Relaxed point defects in Rb2InLi3S4 (P4222)

Each is one defect in a periodic cell, named by the atoms that it adds and removes. Nearby atoms may have rearranged, and its site needn't be the most stable one. Unless it was free, the lattice is the bulk crystal's, which may come from another functional.

One interstitial Li atom (In8Li25Rb16S32), relaxed in PBEsol with the lattice free:
81
Lattice="11.6939 -0.0039 -0.0103 -0.0039 11.6939 0.0103 11.6779 11.7022 13.5603" pbc="T T T"
Li 2.916 2.831 0.03
Li 0 2.983 0.002
S 10.211 4.386 1.334
S 7.307 7.283 1.35
S 10.197 10.137 1.277
S 4.422 10.2 1.333
S 1.449 1.45 1.425
S 7.306 1.453 1.357
S 4.374 4.378 1.367
S 1.492 7.309 1.361
Rb 7.197 4.438 3.379
Rb 13.208 4.405 3.381
Rb 10.213 7.11 3.369
Rb 4.434 7.201 3.388
Rb 7.106 10.217 3.397
Rb 13.601 10.167 3.352
Li 10.533 10.537 3.383
Rb 4.401 13.212 3.386
Rb 10.163 13.605 3.415
S 13.136 13.143 5.342
S 7.279 7.31 5.417
S 13.143 7.306 5.4
S 16.076 10.211 5.422
S 7.301 13.19 5.416
S 10.193 16.12 5.444
S 16.064 16.068 5.4
S 10.133 10.2 5.49
Li 14.517 14.61 6.737
Li 14.683 5.845 6.763
In 11.69 5.861 6.781
Li 8.786 8.716 6.814
Li 11.702 8.771 6.808
Li 14.531 8.761 6.797
In 17.524 8.752 6.79
Li 8.659 11.731 6.821
In 11.701 11.724 6.804
Li 14.669 11.694 6.764
Li 17.526 11.695 6.782
Li 8.817 14.635 6.822
Li 11.672 14.619 6.78
In 17.521 14.62 6.776
Li 8.665 17.54 6.808
Li 17.515 17.532 6.79
S 16.058 7.312 8.142
S 16.046 13.175 8.121
S 13.15 16.089 8.124
S 10.219 7.29 8.15
S 7.292 10.207 8.153
S 13.169 10.235 8.161
S 10.193 13.164 8.172
S 7.276 16.067 8.165
Rb 10.221 10.237 10.163
Rb 16.052 10.257 10.155
Rb 18.988 13.141 10.157
Rb 13.149 13.165 10.163
Rb 10.241 16.068 10.172
Rb 16.074 16.09 10.163
Rb 13.125 19.004 10.17
Rb 18.948 18.965 10.163
S 16.073 13.166 12.203
S 21.913 13.181 12.155
S 13.159 16.062 12.205
S 18.989 16.07 12.174
S 16.047 18.986 12.172
S 21.881 18.998 12.173
S 13.144 21.903 12.165
S 18.964 21.926 12.176
In 11.708 11.717 13.523
In 17.539 11.702 13.535
Li 20.449 11.714 13.509
Li 20.439 14.543 13.519
Li 11.679 17.542 13.545
Li 17.516 17.531 13.537
In 20.43 17.537 13.527
Li 11.711 20.369 13.517
Li 17.52 20.375 13.529
Li 14.615 20.527 13.515
Li 20.39 20.492 13.513
Li 17.523 14.695 13.554
In 14.604 17.537 13.551
Li 14.599 23.382 13.557
